Relaxed structures: P63/mmc Ho(10-10) on Aem2 Ta3S2(010)

2 cells of Ho(10-10) on 1 of Ta3S2(010), with [0001] along [001]; the film is strained by +4.0% and +1.4% in the plane and −1.9% along its normal. The learned potential PET-MAD placed the film on the substrate, for up to three pairs of terminations. DFT then relaxed up to 6 Å on each side of the interface, with the rest of the substrate held and the rest of the film rigid, and the same atoms of each slab alone.

The interface (16 Ho, 16 S and 24 Ta atoms), relaxed in r2SCAN+rVV10:
56
Lattice="5.6194 0 0 0 7.4763 0 0 0 40.96" pbc="T T F"
S 3.409 1.159 6.721
S 0.596 6.31 6.719
Ta 1.389 0.734 8.032
S 0.696 3.052 8.006
S 3.504 4.421 8.005
Ta 4.198 6.739 8.034
Ta 4.195 2.107 8.939
Ta 1.388 5.37 8.939
Ta 2.759 0.037 10.412
Ta 1.304 2.588 10.362
Ta 4.111 4.886 10.362
Ta 5.569 7.438 10.41
Ta 4.247 2.099 11.808
Ta 1.437 5.378 11.808
S 0.707 3.11 12.68
S 3.517 4.367 12.68
Ta 1.398 0.782 12.822
Ta 4.208 6.695 12.822
S 3.506 1.29 13.982
S 0.696 6.187 13.982
S 0.696 1.29 15.377
S 3.506 6.187 15.377
Ta 4.208 0.782 16.538
Ta 1.398 6.695 16.538
S 3.517 3.11 16.68
S 0.707 4.367 16.68
Ta 1.437 2.099 17.551
Ta 4.247 5.378 17.551
Ta 5.612 0.038 18.972
Ta 4.128 2.606 19.001
Ta 1.317 4.866 19.003
Ta 2.795 7.432 18.968
Ta 1.424 2.131 20.421
Ta 4.261 5.339 20.4
Ta 4.287 0.761 21.376
S 3.514 3.083 21.379
S 0.757 4.431 21.371
Ta 1.48 6.767 21.367
S 3.527 6.172 22.643
S 0.739 1.308 22.667
Ho 5.074 3.626 23.556
Ho 5.147 7.282 24.441
Ho 2.364 1.753 24.806
Ho 2.243 5.337 24.898
Ho 5.118 1.819 27.009
Ho 5.074 5.261 27.004
Ho 2.285 7.292 27.751
Ho 2.296 3.526 27.947
Ho 5.103 3.539 29.981
Ho 5.103 7.277 29.981
Ho 2.293 1.673 30.985
Ho 2.293 5.411 30.985
Ho 5.101 1.664 32.986
Ho 5.101 5.402 32.986
Ho 2.29 3.537 34.005
Ho 2.29 7.275 34.005

The slab of Aem2 Ta3S2(010) alone (16 S and 24 Ta atoms), relaxed in r2SCAN+rVV10:
40
Lattice="5.6194 0 0 0 7.4763 0 0 0 30.24" pbc="T T F"
S 3.409 1.159 7.16
S 0.596 6.31 7.159
S 0.696 3.052 8.446
S 3.504 4.421 8.444
Ta 1.389 0.734 8.472
Ta 4.198 6.739 8.473
Ta 4.195 2.107 9.379
Ta 1.388 5.37 9.379
Ta 1.304 2.588 10.802
Ta 4.111 4.886 10.802
Ta 5.569 7.438 10.849
Ta 2.759 0.037 10.852
Ta 4.247 2.099 12.247
Ta 1.437 5.378 12.247
S 0.707 3.11 13.119
S 3.517 4.367 13.119
Ta 1.398 0.782 13.261
Ta 4.208 6.695 13.261
S 3.506 1.29 14.422
S 0.696 6.187 14.422
S 0.696 1.29 15.816
S 3.506 6.187 15.816
Ta 4.208 0.782 16.977
Ta 1.398 6.695 16.977
S 3.517 3.11 17.119
S 0.707 4.367 17.119
Ta 1.437 2.099 17.991
Ta 4.247 5.378 17.991
Ta 0.003 0.037 19.404
Ta 4.123 2.569 19.435
Ta 1.314 4.907 19.435
Ta 2.812 7.439 19.404
Ta 1.41 2.078 20.887
Ta 4.22 5.399 20.887
Ta 4.201 0.754 21.809
S 3.512 3.082 21.781
S 0.702 4.395 21.781
Ta 1.391 6.723 21.809
S 0.635 1.16 23.11
S 3.445 6.316 23.11

The strained slab of P63/mmc Ho(10-10) alone (16 Ho atoms), relaxed in r2SCAN+rVV10:
16
Lattice="5.6194 0 0 0 7.4763 0 0 0 24" pbc="T T F"
Ho 5.082 3.521 7.039
Ho 5.082 7.26 7.039
Ho 2.273 1.652 8.067
Ho 2.273 5.39 8.067
Ho 5.083 1.652 9.973
Ho 5.083 5.39 9.973
Ho 2.273 3.522 10.991
Ho 2.274 7.26 10.991
Ho 5.084 3.521 13.099
Ho 5.084 7.259 13.099
Ho 2.274 1.655 14.103
Ho 2.274 5.393 14.103
Ho 5.083 1.646 16.104
Ho 5.083 5.384 16.104
Ho 2.272 3.519 17.123
Ho 2.272 7.257 17.123
